Relaxed crystal structures

Na3La2(BO3)3 (C2), relaxed in r2SCAN:
{"group": "C2", "cell": {"a": 11.291, "b": 7.3, "c": 5.149, "beta": 88.24}, "sites": [["La", "4c", 0.213, 0, 0.5022], ["Na", "2a", 0, 0.8748, 0], ["Na", "2b", 0, 0.6241, 0.5], ["Na", "2a", 0, 0.2882, 0], ["B", "4c", 0.2848, 0.1772, 0.0031], ["B", "2b", 0, 0.229, 0.5], ["O", "4c", 0.1743, 0.0958, 0.0153], ["O", "4c", 0.3404, 0.2176, 0.2322], ["O", "4c", 0.3419, 0.2067, 0.7663], ["O", "2b", 0, 0.0384, 0.5], ["O", "4c", 0.1028, 0.3207, 0.5439]]}

NaCa4(BO3)3 (Ama2), relaxed in r2SCAN:
{"group": "Ama2", "cell": {"a": 10.656, "b": 10.881, "c": 6.77}, "sites": [["Ca", "8c", 0.011, 0.2156, 0], ["Ca", "4a", 0, 0, 0.6237], ["Ca", "4b", 0.25, 1.0003, 0.9137], ["Na", "4b", 0.25, 0.0603, 0.3692], ["B", "4b", 0.25, 0.2943, 0.1652], ["B", "4b", 0.25, 0.7289, 0.1873], ["B", "4a", 0, 0, 0.2136], ["O", "4b", 0.25, 0.1802, 0.0853], ["O", "4b", 0.25, 0.8521, 0.1517], ["O", "8c", 0.1389, 0.3548, 0.2079], ["O", "8c", 0.1388, 0.6602, 0.1988], ["O", "4a", 0, 0, 0.0069], ["O", "8c", 0.0286, 0.1049, 0.3161]]}

Li3B5O9 (P212121), relaxed in r2SCAN:
{"group": "P2_12_12_1", "cell": {"a": 6.389, "b": 8.967, "c": 10.723}, "sites": [["Li", "4a", 0.0979, 0.1478, 0.0272], ["Li", "4a", 0.0403, 0.306, 0.5436], ["Li", "4a", 0.1936, 0.7173, 0.2599], ["B", "4a", -0.0107, 0.9131, 0.5782], ["B", "4a", 0.0537, 0.0435, 0.7686], ["B", "4a", 0.1225, 0.0306, 0.3831], ["B", "4a", 0.2086, 0.7347, 0.7954], ["B", "4a", 0.2262, 0.4179, 0.1094], ["O", "4a", -0.009, 0.9036, 0.705], ["O", "4a", 0.0237, 0.661, 0.8184], ["O", "4a", 0.1011, 0.5493, 0.1384], ["O", "4a", 0.0537, 0.548, 0.6111], ["O", "4a", 0.1548, 0.9618, 0.5095], ["O", "4a", 0.188, 0.3614, 0.9798], ["O", "4a", 0.1682, 0.2898, 0.1931], ["O", "4a", 0.2226, 0.1818, 0.3966], ["O", "4a", 0.2753, 0.059, 0.7872]]}

Cr7B10 (Cmmm), relaxed in r2SCAN:
{"group": "Cmmm", "cell": {"a": 2.945, "b": 30.876, "c": 2.983}, "sites": [["Cr", "2a", 0, 0, 0], ["Cr", "4i", 0, 0.4229, 0], ["Cr", "4j", 0, 0.1311, 0.5], ["Cr", "4j", 0, 0.2928, 0.5], ["B", "4j", 0, 0.4724, 0.5], ["B", "4j", 0, 0.0586, 0.5], ["B", "4i", 0, 0.3501, 0], ["B", "4i", 0, 0.1808, 0], ["B", "4i", 0, 0.2362, 0]]}

Be6O3(BO3)2 (C2/c), relaxed in r2SCAN:
{"group": "C2/c", "cell": {"a": 11.56, "b": 3.792, "c": 11.909, "beta": 99.6}, "sites": [["Be", "8f", 0.0693, 0.1264, 0.1679], ["Be", "8f", 0.2365, 0.6311, 0.168], ["Be", "8f", 0.4023, 0.1254, 0.1717], ["B", "8f", 0.3793, 0.624, 0.0297], ["O", "4e", 0, 0.8651, 0.25], ["O", "8f", 0.1679, 0.3829, 0.2463], ["O", "8f", 0.1392, 0.8804, 0.0872], ["O", "8f", 0.3166, 0.4093, 0.0918], ["O", "8f", 0.4615, 0.8446, 0.092]]}

Be6O3(BO3)2 (C2), relaxed in r2SCAN:
{"group": "C2", "cell": {"a": 8.516, "b": 3.738, "c": 7.892, "beta": 110.64}, "sites": [["B", "4c", 0.828, 0.5, 0.1052], ["Be", "4c", 0.1534, 0.512, 0.2093], ["Be", "4c", -0.0061, 0.0128, 0.3222], ["Be", "4c", 0.3328, 0.0019, 0.4451], ["O", "4c", 0.1848, 0.7396, 0.0492], ["O", "4c", 0.9825, 0.3024, 0.1676], ["O", "4c", 0.8219, 0.7369, 0.2632], ["O", "4c", 0.1638, 0.7629, 0.3856], ["O", "2b", 0, 0.2478, 0.5]]}

Be6O3(BO3)2 (P21), relaxed in r2SCAN:
{"group": "P2_1", "cell": {"a": 5.357, "b": 4.301, "c": 20.445, "beta": 93.76}, "sites": [["Be", "2a", 0.0063, 0.0001, 0.0377], ["Be", "2a", 0.5138, 0.0024, 0.0386], ["Be", "2a", 0.2711, 0.4885, 0.078], ["Be", "2a", 0.7694, 0.501, 0.077], ["Be", "2a", 0.7917, 0.0017, 0.1512], ["Be", "2a", 0.3264, 0.5018, 0.2915], ["Be", "2a", 0.341, 0.0008, 0.3658], ["Be", "2a", 0.842, -0.0112, 0.3643], ["Be", "2a", 0.1042, 0.5027, 0.4043], ["Be", "2a", 0.5983, 0.5008, 0.4045], ["Be", "2a", 0.1193, 0.0012, 0.4811], ["Be", "2a", 0.6211, 0, 0.4807], ["B", "2a", 0.2987, -0.0092, 0.1528], ["B", "2a", 0.5576, 0.4873, 0.1841], ["B", "2a", 0.0764, -0.0126, 0.2585], ["B", "2a", 0.833, 0.4911, 0.2897], ["O", "2a", 0.0108, 0.3779, 0.0388], ["O", "2a", 0.5092, 0.3807, 0.0362], ["O", "2a", 0.2638, 0.8793, 0.0804], ["O", "2a", 0.7725, 0.8794, 0.0748], ["O", "2a", 0.3276, 0.335, 0.1514], ["O", "2a", 0.7635, 0.3742, 0.1498], ["O", "2a", 0.0713, 0.9137, 0.1873], ["O", "2a", 0.5308, 0.8351, 0.1768], ["O", "2a", 0.0531, 0.3353, 0.2658], ["O", "2a", 0.5879, 0.4137, 0.2554], ["O", "2a", 0.2992, 0.8743, 0.293], ["O", "2a", 0.8622, 0.8352, 0.2909], ["O", "2a", 0.3447, 0.3796, 0.3681], ["O", "2a", 0.8342, 0.3796, 0.3621], ["O", "2a", 0.0991, 0.8808, 0.4062], ["O", "2a", 0.6032, 0.8784, 0.4038], ["O", "2a", 0.119, 0.3803, 0.4801], ["O", "2a", 0.6212, 0.3797, 0.4806]]}

Be6O3(BO3)2 (P1), relaxed in r2SCAN:
{"group": "P1", "cell": {"a": 5.358, "b": 4.303, "c": 20.456, "alpha": 90.01, "beta": 93.75, "gamma": 89.85}, "sites": [["Be", "1a", 0.0063, 0, 0.0377], ["Be", "1a", 0.5117, 0.0018, 0.0378], ["Be", "1a", 0.2694, 0.4881, 0.0775], ["Be", "1a", 0.7681, 0.4996, 0.0762], ["Be", "1a", 0.7911, 0.0007, 0.1508], ["Be", "1a", 0.3241, 0.4817, 0.2927], ["Be", "1a", 0.8414, -0.0183, 0.3623], ["Be", "1a", 0.3794, 0.5007, 0.5042], ["Be", "1a", 0.3937, -0.0004, 0.5788], ["Be", "1a", 0.8944, 0.9881, 0.5775], ["Be", "1a", 0.1566, 0.5018, 0.6172], ["Be", "1a", 0.6511, 0.5, 0.6173], ["Be", "1a", 0.1721, -0.0003, 0.6942], ["Be", "1a", 0.6737, -0.0009, 0.6933], ["Be", "1a", 0.4326, 0.4997, 0.7317], ["Be", "1a", 0.9324, 0.5002, 0.7321], ["Be", "1a", 0.452, -0.0004, 0.8083], ["Be", "1a", 0.9512, -0.0002, 0.8085], ["Be", "1a", 0.2109, 0.4998, 0.8464], ["Be", "1a", 0.7114, 0.4996, 0.8467], ["Be", "1a", 0.2303, 0.0002, 0.9229], ["Be", "1a", 0.7303, -0.0003, 0.9234], ["Be", "1a", 0.4887, 0.4997, 0.9609], ["Be", "1a", 0.9908, 0.499, 0.9616], ["B", "1a", 0.299, 0.9915, 0.1525], ["B", "1a", 0.5555, 0.4866, 0.1832], ["B", "1a", 0.0695, 0.9807, 0.2589], ["B", "1a", 0.8263, 0.4824, 0.2903], ["B", "1a", 0.3448, 0.9824, 0.3647], ["B", "1a", 0.6038, 0.4808, 0.3961], ["B", "1a", 0.1276, 0.9866, 0.4718], ["B", "1a", 0.8865, 0.4915, 0.5025], ["O", "1a", 0.0111, 0.3774, 0.0383], ["O", "1a", 0.506, 0.3798, 0.0358], ["O", "1a", 0.2629, 0.8787, 0.0801], ["O", "1a", 0.7709, 0.8786, 0.0741], ["O", "1a", 0.3253, 0.3352, 0.1506], ["O", "1a", 0.7627, 0.3732, 0.149], ["O", "1a", 0.0739, 0.9109, 0.1879], ["O", "1a", 0.5306, 0.8361, 0.1763], ["O", "1a", 0.0516, 0.3251, 0.2677], ["O", "1a", 0.5819, 0.4115, 0.2531], ["O", "1a", 0.2933, 0.8659, 0.2967], ["O", "1a", 0.861, 0.8269, 0.2893], ["O", "1a", 0.3801, 0.3269, 0.3657], ["O", "1a", 0.8087, 0.3659, 0.3583], ["O", "1a", 0.1191, 0.9115, 0.4019], ["O", "1a", 0.5816, 0.8251, 0.3873], ["O", "1a", 0.1061, 0.3361, 0.4786], ["O", "1a", 0.6437, 0.4109, 0.4671], ["O", "1a", 0.352, 0.8732, 0.506], ["O", "1a", 0.9138, 0.8352, 0.5044], ["O", "1a", 0.3976, 0.3786, 0.5809], ["O", "1a", 0.8866, 0.3787, 0.5748], ["O", "1a", 0.1519, 0.8798, 0.6192], ["O", "1a", 0.6557, 0.8773, 0.6167], ["O", "1a", 0.1712, 0.3793, 0.6933], ["O", "1a", 0.6746, 0.3786, 0.6932], ["O", "1a", 0.4334, 0.8789, 0.7321], ["O", "1a", 0.9318, 0.879, 0.7325], ["O", "1a", 0.4518, 0.3789, 0.808], ["O", "1a", 0.9514, 0.379, 0.8082], ["O", "1a", 0.2114, 0.879, 0.8467], ["O", "1a", 0.7112, 0.8789, 0.8471], ["O", "1a", 0.2295, 0.379, 0.9224], ["O", "1a", 0.7309, 0.3789, 0.923], ["O", "1a", 0.4883, 0.8793, 0.9618], ["O", "1a", 0.9919, 0.8786, 0.9617]]}

Be6O3(BO3)2 (C2), relaxed in r2SCAN:
{"group": "C2", "cell": {"a": 8.513, "b": 3.7, "c": 15.842, "beta": 110.65}, "sites": [["Be", "2a", 0, 0.01, 0], ["Be", "4c", 0.8073, 0.5152, 0.2104], ["Be", "4c", 0.648, 0.0168, 0.2668], ["Be", "4c", 0.9865, 0.0043, 0.3276], ["Be", "4c", 0.3231, 0.0095, 0.384], ["Be", "4c", 0.6621, 0.0076, 0.4425], ["Be", "2b", 0, 0.0085, 0.5], ["B", "4c", 0.8278, 0.5091, 0.052], ["B", "4c", 0.4817, 0.506, 0.1578], ["O", "4c", 0.673, 0.2731, 0.0206], ["O", "4c", 0.4729, 0.7525, 0.0811], ["O", "4c", 0.8373, 0.7403, 0.1307], ["O", "4c", 0.6359, 0.3057, 0.189], ["O", "4c", 0.476, 0.7409, 0.2371], ["O", "4c", 0.818, 0.7652, 0.298], ["O", "4c", 0.6543, 0.2548, 0.3563], ["O", "4c", 0.4928, 0.759, 0.4129], ["O", "4c", 0.8311, 0.7576, 0.471]]}
